Relaxed surfaces of ErZn12 (I4/mmm)

Miller indices refer to the conventional cell with roughly a = 8.8 Å, c = 5.2 Å. A slab's termination, or an adsorbate's site, needn't be the most stable one. Unless it was free, the lattice is the bulk crystal's, which may come from another functional.

A (101) slab (2 Er and 24 Zn atoms), relaxed in RPBE with the first 13 atoms held:
26
Lattice="6.8651 0 0 1.0163 6.7894 0 0 0 24.0671" pbc="T T F"
Er 0 0 10.582
Zn 3.433 0 10.582
Zn 4.797 2.401 10.582
Zn 0.508 3.395 10.582
Zn 3.084 4.389 10.582
Zn 5.605 4.828 11.876
Zn 2.068 1.782 12.191
Zn 4.588 0.588 12.857
Zn 6.357 2.519 12.857
Zn 1.261 4.451 12.857
Zn 3.433 5.914 12.857
Zn 3.781 3.257 13.523
Zn 0.244 0.21 13.838
Zn 3.951 3.404 8.016
Zn 4.549 0.799 8.293
Zn 6.474 2.42 8.284
Zn 1.463 4.38 8.293
Zn 3.352 6.044 8.284
Zn 5.864 5.051 8.771
Zn 2.084 1.796 8.958
Er 5.814 5.009 14.941
Zn 2.871 0.688 15.144
Zn 1.105 2.738 15.144
Zn 5.488 1.615 15.369
Zn 2.41 5.188 15.369
Zn 3.559 3.066 16.147

A (101) slab (2 Er and 24 Zn atoms), relaxed in RPBE with the first 18 atoms held:
26
Lattice="6.8651 0 0 1.0163 6.7894 0 0 0 24.0671" pbc="T T F"
Zn 3.951 3.404 6.766
Zn 4.549 0.799 7.043
Zn 6.474 2.42 7.034
Zn 1.463 4.38 7.043
Zn 3.352 6.044 7.034
Zn 5.864 5.051 7.521
Zn 2.084 1.796 7.708
Er 0 0 9.332
Zn 3.433 0 9.332
Zn 4.797 2.401 9.332
Zn 0.508 3.395 9.332
Zn 3.084 4.389 9.332
Zn 5.605 4.828 10.626
Zn 2.068 1.782 10.941
Zn 4.588 0.588 11.607
Zn 6.357 2.519 11.607
Zn 1.261 4.451 11.607
Zn 3.433 5.914 11.607
Zn 3.829 3.298 11.997
Zn 0.213 0.183 12.704
Er 5.789 4.987 13.673
Zn 2.843 0.667 13.87
Zn 1.08 2.713 13.87
Zn 5.463 1.611 14.116
Zn 2.402 5.164 14.116
Zn 3.535 3.045 14.737

A (101) slab (2 Er and 24 Zn atoms), relaxed in RPBE with the first 14 atoms held:
26
Lattice="6.8651 0 0 1.0163 6.7894 0 0 0 24.0671" pbc="T T F"
Zn 3.559 3.066 6.67
Zn 5.488 1.615 7.448
Zn 2.41 5.188 7.448
Zn 2.871 0.688 7.673
Zn 1.105 2.738 7.673
Er 5.814 5.009 7.877
Zn 0.244 0.21 8.979
Zn 3.781 3.257 9.294
Zn 4.588 0.588 9.96
Zn 6.357 2.519 9.96
Zn 1.261 4.451 9.96
Zn 3.433 5.914 9.96
Zn 2.068 1.782 10.626
Zn 5.605 4.828 10.941
Zn 4.709 2.349 12.111
Zn 3.02 4.31 12.111
Zn 3.345 0.023 12.267
Zn 0.518 3.305 12.267
Er 7.867 6.777 12.306
Zn 2.023 1.743 13.972
Zn 5.824 5.017 14.009
Zn 4.516 0.765 14.515
Zn 6.402 2.405 14.527
Zn 1.425 4.353 14.515
Zn 3.326 5.976 14.527
Zn 3.913 3.371 14.735

A (101) slab with H added as an adsorbate (2 Er, 1 H and 24 Zn atoms), relaxed in RPBE with the first 18 atoms held:
27
Lattice="6.8651 0 0 1.0163 6.7894 0 0 0 24.0671" pbc="T T F"
Zn 3.951 3.404 6.766
Zn 4.549 0.799 7.043
Zn 6.474 2.42 7.034
Zn 1.463 4.38 7.043
Zn 3.352 6.044 7.034
Zn 5.864 5.051 7.521
Zn 2.084 1.796 7.708
Er 0 0 9.332
Zn 3.433 0 9.332
Zn 4.797 2.401 9.332
Zn 0.508 3.395 9.332
Zn 3.084 4.389 9.332
Zn 5.605 4.828 10.626
Zn 2.068 1.782 10.941
Zn 4.588 0.588 11.607
Zn 6.357 2.519 11.607
Zn 1.261 4.451 11.607
Zn 3.433 5.914 11.607
Zn 3.826 3.319 11.983
Zn 0.227 0.171 12.708
Er 5.755 4.973 13.719
Zn 2.883 0.636 13.842
Zn 1.071 2.593 13.913
Zn 5.497 1.625 14.116
Zn 2.238 5.033 14.108
Zn 3.519 2.957 14.694
H 3.945 5.855 14.729

A (101) slab with H added as an adsorbate (2 Er, 1 H and 24 Zn atoms), relaxed in RPBE with the first 18 atoms held:
27
Lattice="6.8651 0 0 1.0163 6.7894 0 0 0 24.0671" pbc="T T F"
Zn 3.951 3.404 6.766
Zn 4.549 0.799 7.043
Zn 6.474 2.42 7.034
Zn 1.463 4.38 7.043
Zn 3.352 6.044 7.034
Zn 5.864 5.051 7.521
Zn 2.084 1.796 7.708
Er 0 0 9.332
Zn 3.433 0 9.332
Zn 4.797 2.401 9.332
Zn 0.508 3.395 9.332
Zn 3.084 4.389 9.332
Zn 5.605 4.828 10.626
Zn 2.068 1.782 10.941
Zn 4.588 0.588 11.607
Zn 6.357 2.519 11.607
Zn 1.261 4.451 11.607
Zn 3.433 5.914 11.607
Zn 3.822 3.292 12.046
Zn 0.276 0.238 12.648
Er 5.773 4.973 13.749
Zn 2.85 0.684 13.868
Zn 1.098 2.717 13.868
Zn 5.429 1.441 14.074
Zn 2.228 5.156 14.074
Zn 3.573 3.079 14.747
H 4.742 4.085 15.458

A (101) slab with H added as an adsorbate (2 Er, 1 H and 24 Zn atoms), relaxed in RPBE with the first 18 atoms held:
27
Lattice="6.8651 0 0 1.0163 6.7894 0 0 0 24.0671" pbc="T T F"
Zn 3.951 3.404 6.766
Zn 4.549 0.799 7.043
Zn 6.474 2.42 7.034
Zn 1.463 4.38 7.043
Zn 3.352 6.044 7.034
Zn 5.864 5.051 7.521
Zn 2.084 1.796 7.708
Er 0 0 9.332
Zn 3.433 0 9.332
Zn 4.797 2.401 9.332
Zn 0.508 3.395 9.332
Zn 3.084 4.389 9.332
Zn 5.605 4.828 10.626
Zn 2.068 1.782 10.941
Zn 4.588 0.588 11.607
Zn 6.357 2.519 11.607
Zn 1.261 4.451 11.607
Zn 3.433 5.914 11.607
Zn 3.821 3.302 11.977
Zn 0.237 0.252 12.694
Er 5.737 4.981 13.704
Zn 2.836 0.725 13.759
Zn 1.015 2.72 13.909
Zn 5.459 1.629 14.117
Zn 2.135 5.164 14.133
Zn 3.495 3.018 14.673
H 3.787 4.767 14.989

A (101) slab (3 Er and 36 Zn atoms), relaxed in r2SCAN with the first 15 atoms held:
39
Lattice="6.6781 0 0 0.9785 6.6061 0 0 0 28.2003" pbc="T T F"
Zn 5.442 4.695 11.738
Zn 2.017 1.741 12.051
Zn 4.463 0.589 12.695
Zn 6.189 2.459 12.695
Zn 1.236 4.329 12.695
Zn 3.339 5.762 12.695
Zn 3.682 3.177 13.339
Zn 0.258 0.223 13.652
Zn 2.704 0.65 14.901
Zn 5.21 1.615 14.901
Zn 1.039 2.579 14.901
Zn 2.361 4.918 14.901
Er 5.7 4.918 14.901
Zn 3.485 3.007 16.149
Zn 0.061 0.052 16.462
Zn 3.823 3.298 8.09
Zn 4.39 0.766 8.308
Zn 6.242 2.358 8.308
Zn 1.401 4.23 8.308
Zn 3.247 5.829 8.308
Zn 5.674 4.895 8.776
Zn 2.002 1.727 8.892
Er 7.646 6.597 10.429
Zn 3.284 0.013 10.486
Zn 0.494 3.247 10.486
Zn 4.586 2.282 10.618
Zn 2.929 4.202 10.618
Zn 4.266 0.756 17.129
Zn 5.978 2.681 17.123
Zn 1.373 4.109 17.129
Zn 3.528 5.521 17.123
Zn 1.795 1.549 17.471
Zn 5.938 5.123 18.181
Er 3.709 3.2 19.178
Zn 5.802 0.975 19.254
Zn 1.814 5.597 19.254
Zn 7.094 3.347 19.505
Zn 4.35 6.527 19.505
Zn 1.475 1.273 20.134

A (101) slab (6 Er and 72 Zn atoms), relaxed in r2SCAN with the first 30 atoms held:
78
Lattice="6.6781 0 0 -1.9569 13.2121 0 0 0 28.513" pbc="T T F"
Zn 4.463 1.911 12.051
Zn 3.485 8.517 12.051
Zn 1.039 4.865 12.364
Zn 0.061 11.471 12.364
Zn 2.361 0.844 13.008
Zn 0.258 2.277 13.008
Zn 5.21 4.147 13.008
Zn 3.485 6.017 13.008
Zn 1.382 7.45 13.008
Zn -0.721 8.883 13.008
Zn 4.232 10.753 13.008
Zn 2.506 12.623 13.008
Zn 2.704 3.429 13.652
Zn 1.725 10.035 13.652
Zn -0.721 6.384 13.965
Zn -1.699 12.99 13.965
Zn 1.382 1.688 15.213
Er 4.721 1.688 15.213
Zn 0.061 4.027 15.213
Zn 4.232 4.991 15.213
Zn 1.725 5.956 15.213
Zn 0.404 8.294 15.213
Er 3.743 8.294 15.213
Zn -0.918 10.633 15.213
Zn 3.254 11.598 15.213
Zn 0.747 12.562 15.213
Zn 2.506 3.599 16.462
Zn 1.528 10.205 16.462
Zn -0.918 6.554 16.775
Zn -1.896 13.16 16.775
Zn 5.659 6.637 8.004
Zn 2.756 3.289 8.423
Zn 1.907 9.967 8.398
Zn 5.183 4.168 8.539
Zn 3.309 5.803 8.545
Zn 1.346 7.457 8.541
Zn -0.525 9.086 8.532
Zn 2.225 0.769 8.634
Zn 0.377 2.367 8.63
Zn 4.287 10.895 8.631
Zn 2.435 12.479 8.618
Zn 0.909 4.946 8.925
Zn 3.747 8.311 9.009
Zn 4.642 1.733 9.181
Zn 0.047 11.496 9.227
Er 6.657 0.019 10.769
Zn -0.473 3.417 10.781
Zn 2.286 6.586 10.764
Zn -1.471 9.929 10.784
Zn 1.327 13.2 10.805
Zn 3.634 4.331 10.894
Er 5.677 6.62 10.884
Zn 0.968 8.982 10.883
Zn 2.619 10.932 10.95
Zn 1.945 2.402 10.954
Zn 2.57 1.111 17.403
Zn 0.377 2.506 17.404
Zn 3.285 5.854 17.43
Zn 1.557 7.698 17.449
Zn -0.559 9.171 17.449
Zn 4.008 10.532 17.401
Zn 2.238 12.435 17.412
Zn 4.983 3.912 17.462
Zn 0.818 5.055 17.777
Zn -0.285 11.767 18.303
Zn 4.022 8.087 18.495
Zn 4.977 1.435 18.554
Zn 0.874 0.938 19.469
Er 2.723 3.393 19.49
Er 1.816 9.977 19.479
Zn 3.85 12.215 19.514
Zn 4.826 5.642 19.552
Zn -0.166 7.676 19.62
Zn 3.271 0.002 19.772
Zn 6.174 3.234 19.806
Zn 2.395 6.695 19.797
Zn 5.165 9.996 19.781
Zn 0.495 5.348 20.43

A (100) slab (6 Er and 72 Zn atoms), relaxed in r2SCAN with the first 28 atoms held:
78
Lattice="8.725 0 0 0 10.2249 0 0 0 28.3676" pbc="T T F"
Zn 4.363 2.556 12.003
Zn 4.363 7.669 12.003
Zn 0 2.556 12.621
Zn 0 7.669 12.621
Zn 2.181 1.278 12.91
Zn 6.544 1.278 12.91
Zn 2.181 3.834 12.91
Zn 6.544 3.834 12.91
Zn 2.181 6.391 12.91
Zn 6.544 6.391 12.91
Zn 2.181 8.947 12.91
Zn 6.544 8.947 12.91
Zn 4.363 0 13.198
Zn 4.363 5.112 13.198
Zn 0 0 13.817
Zn 0 5.112 13.817
Zn 2.47 0 15.091
Zn 6.255 0 15.091
Zn 1.274 2.556 15.091
Er 4.363 2.556 15.091
Zn 7.451 2.556 15.091
Zn 2.47 5.112 15.091
Zn 6.255 5.112 15.091
Zn 1.274 7.669 15.091
Er 4.363 7.669 15.091
Zn 7.451 7.669 15.091
Zn 0 0 16.365
Zn 0 5.112 16.365
Zn 0 10.216 7.921
Zn 4.363 2.556 8.171
Zn 4.363 7.66 8.17
Zn 4.363 5.109 8.336
Zn 4.363 10.221 8.381
Zn 2.175 1.258 8.472
Zn 6.55 1.258 8.472
Zn 2.15 3.857 8.53
Zn 6.575 3.857 8.53
Zn 2.151 6.361 8.521
Zn 6.575 6.361 8.521
Zn 2.175 8.954 8.454
Zn 6.55 8.954 8.454
Zn 0 2.533 8.819
Zn 0 7.678 8.785
Er 0 5.114 10.633
Zn 1.857 2.534 10.719
Zn 6.868 2.534 10.719
Zn 3.084 5.118 10.738
Zn 5.641 5.118 10.738
Zn 1.858 7.687 10.71
Zn 6.867 7.687 10.71
Zn 3.07 10.215 10.731
Zn 5.655 10.215 10.731
Er 0 10.218 10.833
Zn 4.363 0.085 16.913
Zn 4.363 5.031 16.915
Zn 2.161 1.301 17.29
Zn 6.564 1.301 17.29
Zn 2.156 3.819 17.291
Zn 6.569 3.819 17.291
Zn 2.236 6.387 17.317
Zn 6.489 6.387 17.317
Zn 2.243 8.956 17.338
Zn 6.482 8.956 17.338
Zn 0 2.556 17.453
Zn 0 7.672 17.613
Zn 4.363 2.572 18.251
Zn 4.363 6.48 19.17
Zn 4.363 8.869 19.215
Er 0 5.173 19.358
Er 0 10.174 19.359
Zn 2 7.651 19.584
Zn 6.725 7.651 19.584
Zn 3.017 0.64 19.7
Zn 5.708 0.64 19.7
Zn 1.406 2.564 19.708
Zn 7.319 2.564 19.708
Zn 2.999 4.506 19.702
Zn 5.726 4.506 19.702

A (112) slab (5 Er and 60 Zn atoms), relaxed in r2SCAN with the first 24 atoms held:
65
Lattice="6.6781 0 0 0 12.3391 0 0 0 27.0878" pbc="T T F"
Zn 2.704 2.184 11.527
Zn 2.704 10.155 11.527
Zn 3.485 4.831 11.851
Zn 3.485 7.508 11.851
Zn 1.382 0 12.363
Er 4.721 0 12.363
Zn 1.382 6.17 12.363
Zn 5.958 4.831 12.875
Zn 5.958 7.508 12.875
Zn 0.061 2.184 13.199
Zn 0.061 10.155 13.199
Zn 4.232 3.085 13.544
Zn 4.232 9.254 13.544
Zn 1.725 3.986 13.889
Zn 1.725 8.353 13.889
Zn 2.506 1.338 14.212
Zn 2.506 11.001 14.212
Zn 0.404 0 14.725
Zn 0.404 6.17 14.725
Er 3.743 6.17 14.725
Zn 4.979 1.338 15.237
Zn 4.979 11.001 15.237
Zn 5.76 3.986 15.561
Zn 5.76 8.353 15.561
Zn 2.924 0 7.578
Er 6.649 0 7.844
Zn 1.232 4.75 8.444
Zn 1.232 7.589 8.444
Zn 1.856 2.219 8.461
Zn 1.856 10.12 8.461
Zn 6.08 3.146 8.674
Zn 6.08 9.193 8.674
Zn 3.625 3.911 9.209
Zn 3.625 8.428 9.209
Zn 4.412 1.333 9.292
Zn 4.412 11.006 9.292
Zn 2.655 6.17 9.851
Er 5.728 6.17 10.018
Zn 2.363 0 10.087
Zn 0.225 1.351 10.501
Zn 0.225 10.988 10.501
Zn 0.968 3.953 11.025
Zn 0.968 8.386 11.025
Zn 5.173 3.043 11.152
Zn 5.173 9.296 11.152
Zn 3.275 3.104 15.928
Zn 3.275 9.235 15.928
Zn 0.806 2.189 16.098
Zn 0.806 10.15 16.098
Zn 1.617 4.886 16.701
Zn 1.617 7.453 16.701
Zn 6.134 0 17.015
Er 2.723 0 17.143
Zn 6.093 6.17 17.182
Zn 4.079 4.802 17.668
Zn 4.079 7.537 17.668
Zn 4.644 2.218 18.188
Zn 4.644 10.121 18.188
Zn 2.262 2.909 18.319
Zn 6.548 3.825 18.252
Zn 6.548 8.514 18.252
Zn 2.262 9.43 18.319
Zn 0.441 1.353 18.897
Zn 0.441 10.986 18.897
Zn 4.933 0 19.297

A (001) slab (4 Er and 48 Zn atoms), relaxed in r2SCAN:
52
Lattice="8.725 0 0 0 8.725 0 0 0 25.5049" pbc="T T F"
Zn 1.938 1.938 7.866
Zn 6.787 6.787 7.866
Zn 3.117 0.001 8.931
Zn 4.348 2.445 8.9
Zn 0.001 3.117 8.931
Zn 2.445 4.348 8.9
Zn 6.28 4.377 8.9
Zn 8.724 5.608 8.931
Zn 4.377 6.28 8.9
Zn 5.608 8.724 8.931
Er 0 0 9.013
Zn 6.578 2.147 9.95
Zn 2.147 6.578 9.95
Zn 2.304 2.304 10.406
Zn 6.421 6.421 10.406
Zn 1.92 0.002 11.402
Zn 0.002 1.92 11.402
Zn 8.723 6.805 11.402
Zn 6.805 8.723 11.402
Zn 4.358 1.275 11.568
Zn 1.275 4.358 11.568
Er 4.363 4.363 11.554
Zn 7.45 4.367 11.568
Zn 4.367 7.45 11.568
Zn 6.491 2.234 12.59
Zn 2.234 6.491 12.59
Zn 2.129 2.129 12.915
Zn 6.596 6.596 12.915
Zn 5.637 0.005 13.937
Zn 8.72 3.088 13.937
Zn 0.005 5.637 13.937
Zn 3.088 8.72 13.937
Er 0 0 13.951
Zn 4.365 2.443 14.103
Zn 2.443 4.365 14.103
Zn 6.282 4.361 14.103
Zn 4.361 6.282 14.103
Zn 6.666 2.059 15.099
Zn 2.059 6.666 15.099
Zn 2.215 2.215 15.555
Zn 6.51 6.51 15.555
Er 4.363 4.363 16.491
Zn 6.808 0.014 16.605
Zn 4.364 1.246 16.574
Zn 8.711 1.917 16.605
Zn 1.246 4.364 16.574
Zn 7.479 4.361 16.574
Zn 0.014 6.808 16.605
Zn 4.361 7.479 16.574
Zn 1.917 8.711 16.605
Zn 6.3 2.425 17.639
Zn 2.425 6.3 17.639

A (111) slab (6 Er and 72 Zn atoms), relaxed in r2SCAN with the first 29 atoms held:
78
Lattice="10.1126 0 0 -2.5846 9.7767 0 0 0 26.5147" pbc="T T F"
Zn 2.472 3.127 11.002
Zn 5.136 6.588 11.002
Er 7.528 1.99 11.577
Zn 2.472 0.853 12.151
Zn 7.335 7.169 12.151
Zn 1.179 5.189 12.43
Zn 2.812 7.31 12.43
Zn 5 0.044 12.561
Zn 10.056 0.044 12.561
Zn 3.707 4.932 12.561
Zn 8.764 4.932 12.561
Zn 4.603 2.554 12.691
Zn 6.236 4.674 12.691
Zn 0.08 2.695 12.97
Zn 4.943 9.011 12.97
Er -0.113 7.874 13.545
Zn 2.279 3.276 14.12
Zn 4.943 6.736 14.12
Zn 6.236 1.296 14.399
Zn 7.869 3.417 14.399
Zn 3.707 1.039 14.529
Zn 8.764 1.039 14.529
Zn 2.415 5.927 14.529
Zn 7.471 5.927 14.529
Zn 1.179 0.781 14.659
Zn 7.074 8.437 14.659
Zn -0.113 5.117 14.938
Zn 2.552 8.578 14.938
Er 4.943 3.98 15.513
Er 10.07 0.033 7.867
Zn 1.203 3.004 8.431
Zn -0.415 5.284 8.441
Zn 4.931 7.846 8.431
Zn -0.109 7.87 8.388
Zn 2.313 8.827 8.441
Zn 3.689 3.228 8.511
Zn 5.35 5.385 8.511
Zn 7.23 0.58 8.686
Zn 8.815 2.638 8.686
Zn 6.31 2.928 8.671
Zn 2.659 0.735 8.891
Zn 7.497 7.018 8.891
Er 2.455 5.896 9.596
Zn 4.857 1.285 10.134
Zn 7.527 4.752 10.134
Zn 0.381 1.452 10.456
Zn -1.359 8.833 10.541
Zn 6.222 9.037 10.456
Zn -0.07 3.903 10.613
Zn 5.009 3.93 10.61
Zn 3.736 8.847 10.613
Zn -0.447 6.497 10.765
Zn 1.132 8.548 10.765
Zn -0.057 2.798 16.063
Zn 4.808 9.117 16.063
Zn -1.365 7.188 16.301
Zn 0.23 9.259 16.301
Zn 7.461 2.042 16.491
Zn 2.462 2.078 16.45
Zn 6.149 6.865 16.45
Zn 1.136 6.912 16.576
Zn 2.047 4.55 16.778
Zn 3.652 6.634 16.778
Zn 4.974 1.231 16.946
Zn 7.609 4.653 16.946
Er 10.04 0.056 17.544
Zn -0.204 5.119 17.979
Zn 2.527 8.665 17.979
Zn 3.701 3.295 18.361
Zn 5.288 5.357 18.361
Zn 6.183 3.026 18.499
Zn 7.138 0.593 18.601
Zn 2.84 0.725 18.642
Zn 8.779 2.725 18.601
Zn 1.139 2.808 18.587
Zn 7.553 6.845 18.642
Zn -0.314 8.028 18.559
Zn 5.105 7.958 18.587

A (111) slab (12 Er and 144 Zn atoms), relaxed in r2SCAN:
156
Lattice="10.1126 0 0 -4.9433 19.5533 0 0 0 27.0896" pbc="T T F"
Er 0.042 0.024 7.857
Zn 8.913 2.963 8.415
Zn 0.37 5.18 8.417
Zn 7.747 8.894 8.444
Zn -2.315 17.627 8.437
Zn 2.696 17.657 8.399
Zn 6.434 3.202 8.511
Zn 4.78 5.35 8.493
Zn -0.154 7.659 8.496
Zn 5.332 7.773 8.505
Zn 1.36 12.998 8.525
Zn -1.109 13.052 8.511
Zn 3.048 15.075 8.477
Zn -2.764 15.191 8.528
Zn 0.269 18.613 8.462
Zn 6.391 12.756 8.627
Zn 2.885 0.568 8.707
Zn 1.307 2.615 8.68
Zn 3.828 2.891 8.656
Zn 5.525 10.406 8.722
Zn 3.92 12.495 8.728
Zn 7.457 0.724 8.879
Zn 5.205 16.809 8.888
Zn 2.782 7.034 9.124
Zn 0.001 10.653 9.063
Er 7.673 5.881 9.555
Er 0.142 15.712 9.63
Zn 2.569 4.668 10.073
Zn -2.281 11.104 10.138
Zn 5.268 1.271 10.154
Zn 2.258 11.211 10.237
Zn 5.203 14.589 10.203
Zn 3.88 9.108 10.252
Zn 1.349 8.825 10.368
Zn 9.731 1.443 10.456
Zn 3.943 18.614 10.531
Zn -3.632 18.807 10.456
Zn 0.081 3.881 10.623
Zn 5.124 3.931 10.602
Zn 6.37 8.883 10.648
Zn -2.415 13.729 10.614
Zn 2.674 13.678 10.683
Zn -1.15 18.624 10.659
Zn 0.468 6.472 10.753
Zn -1.144 8.547 10.763
Zn 3.01 16.277 10.791
Zn 1.444 18.325 10.793
Zn 7.683 3.156 10.996
Zn -2.503 16.395 11.031
Zn 5.051 6.635 11.054
Zn 0.171 12.978 11.074
Er 2.573 1.969 11.606
Er 5.149 11.769 11.587
Zn 0.116 10.597 12.049
Zn 7.621 0.836 12.113
Zn 2.754 7.189 12.076
Zn 5.334 16.932 12.099
Zn -1.165 5.198 12.439
Zn 2.64 9.837 12.403
Zn 0.039 0.029 12.546
Zn 1.359 4.934 12.545
Zn 7.321 7.32 12.457
Zn 1.412 14.999 12.524
Zn -0.21 17.088 12.52
Zn 5.115 0.038 12.596
Zn 3.863 4.657 12.647
Zn 6.426 4.929 12.565
Zn -2.397 9.827 12.554
Zn -1.119 14.729 12.626
Zn 3.931 14.717 12.593
Zn 5.5 2.533 12.673
Zn -2.031 12.33 12.67
Zn 6.45 14.444 12.692
Zn -0.068 2.699 12.996
Zn 5.182 9.026 12.979
Zn 2.533 12.484 13.018
Zn -2.351 18.809 13.033
Er 0.108 7.87 13.522
Er 2.702 17.654 13.567
Zn 7.822 3.271 14.094
Zn 5.162 6.715 14.057
Zn 0.278 13.04 14.071
Zn -2.371 16.497 14.11
Zn 3.891 1.313 14.442
Zn 2.254 3.437 14.416
Zn 6.473 11.08 14.397
Zn 4.842 13.194 14.42
Zn 1.328 1.042 14.525
Zn 6.395 1.037 14.544
Zn 2.639 5.932 14.494
Zn 7.715 5.942 14.544
Zn -1.12 10.806 14.497
Zn 3.929 10.794 14.464
Zn 5.208 15.697 14.535
Zn 3.021 8.435 14.57
Zn 1.399 10.525 14.565
Zn -4.51 18.204 14.633
Zn 8.919 0.772 14.651
Zn 0.171 15.687 14.687
Zn 0.133 5.135 14.977
Zn 7.589 8.592 14.99
Zn 2.695 14.926 15.041
Zn 0.056 18.335 15.013
Er 5.181 4.001 15.483
Er -2.338 13.755 15.503
Zn 2.639 12.546 16.016
Zn -2.24 18.888 16.035
Zn 0.071 2.814 16.093
Zn 5.314 9.128 16.058
Zn 1.366 7.199 16.297
Zn -0.199 9.247 16.299
Zn 3.955 16.977 16.326
Zn 2.343 19.052 16.337
Zn 3.96 6.9 16.43
Zn 0.137 11.845 16.406
Zn -3.559 16.64 16.442
Zn 2.63 2.04 16.488
Zn 7.673 2.089 16.466
Zn 5.225 11.794 16.476
Zn 8.135 4.527 16.633
Zn 6.443 6.716 16.634
Zn -1.133 6.91 16.559
Zn 1.462 16.699 16.721
Zn -1.07 16.416 16.838
Zn 2.486 4.699 16.936
Zn -2.392 10.935 16.887
Zn 0.553 14.313 16.853
Zn 5.185 1.302 17.017
Zn 5.092 14.42 16.952
Er 0.081 0.09 17.535
Er 2.669 9.812 17.459
Zn 2.809 14.871 18.026
Zn 0.028 18.49 17.966
Zn 0.297 5.247 18.211
Zn 7.718 8.715 18.202
Zn 3.926 3.079 18.434
Zn 6.447 3.355 18.41
Zn 4.869 5.402 18.383
Zn -1.109 13.029 18.362
Zn -2.714 15.118 18.368
Zn 6.532 12.768 18.462
Zn 2.974 0.62 18.596
Zn 1.32 2.768 18.578
Zn 2.541 6.911 18.627
Zn 5.575 10.333 18.562
Zn -0.237 10.449 18.613
Zn 1.451 12.526 18.565
Zn 3.919 12.472 18.579
Zn 5.177 16.63 18.645
Zn -2.521 17.751 18.584
Zn 2.964 17.864 18.593
Zn 7.384 0.79 18.673
Zn 8.953 3.007 18.674
Zn 0.115 7.867 18.69
Zn 5.125 7.897 18.653
Er 7.712 5.947 19.232
